Relaxed crystal structures

Sc2Rh6C (Fm-3m), relaxed in r2SCAN:
{"group": "Fm-3m", "cell": {"a": 7.936}, "sites": [["Sc", "8c", 0.25, 0.25, 0.25], ["Rh", "24e", 0.2556, 0, 0], ["C", "4a", 0, 0, 0]]}

ScRh3H4 (Pm-3m), relaxed in r2SCAN:
{"group": "Pm-3m", "cell": {"a": 4.072}, "sites": [["Sc", "1a", 0, 0, 0], ["Rh", "3c", 0, 0.5, 0.5], ["H", "1b", 0.5, 0.5, 0.5], ["H", "3d", 0.5, 0, 0]]}

ScRh3H4 (P-43m), relaxed in r2SCAN:
{"group": "P-43m", "cell": {"a": 4.2}, "sites": [["Sc", "1a", 0, 0, 0], ["Rh", "3c", 0, 0.5, 0.5], ["H", "4e", 0.2947, 0.2947, 0.2947]]}

ScRh3H5 (P-42m), relaxed in r2SCAN:
{"group": "P-42m", "cell": {"a": 4.101, "c": 4.565}, "sites": [["Sc", "1a", 0, 0, 0], ["Rh", "1d", 0.5, 0.5, 0], ["Rh", "2f", 0.5, 0, 0.5], ["H", "4n", 0.3117, 0.3117, 0.2871], ["H", "1c", 0, 0, 0.5]]}

ScRh2Be3 (P6/mmm), relaxed in r2SCAN:
{"group": "P6/mmm", "cell": {"a": 4.951, "c": 3.603}, "sites": [["Sc", "1a", 0, 0, 0], ["Rh", "2c", "1/3", "2/3", 0], ["Be", "3g", 0.5, 0, 0.5]]}

ScRh3H3 (R3m), relaxed in r2SCAN:
{"group": "R3m", "cell": {"a": 5.86, "c": 7.079}, "sites": [["Sc", "3a", 0, 0, 0], ["Rh", "9b", 0.1583, -0.1583, 0.3183], ["H", "9b", -0.1976, 0.1976, -0.1024]]}

ScRh2H3 (Imm2), relaxed in r2SCAN:
{"group": "Imm2", "cell": {"a": 3.099, "b": 9.425, "c": 3.965}, "sites": [["Sc", "2a", 0, 0, 0], ["Rh", "4d", 0, 0.3364, -0.019], ["H", "4d", 0, 0.1899, 0.2769], ["H", "2b", 0, 0.5, 0.1586]]}

ScRh3H2 (R-3m), relaxed in r2SCAN:
{"group": "R-3m", "cell": {"a": 5.805, "c": 6.896}, "sites": [["Sc", "3a", 0, 0, 0], ["Rh", "9e", 0.5, 0, 0], ["H", "6c", 0, 0, 0.306]]}

ScRh3H2 (R3m), relaxed in r2SCAN:
{"group": "R3m", "cell": {"a": 5.702, "c": 7.009}, "sites": [["Sc", "3a", 0, 0, 0], ["Rh", "9b", 0.1702, -0.1702, 0.3444], ["H", "3a", 0, 0, 0.29], ["H", "3a", 0, 0, 0.5752]]}
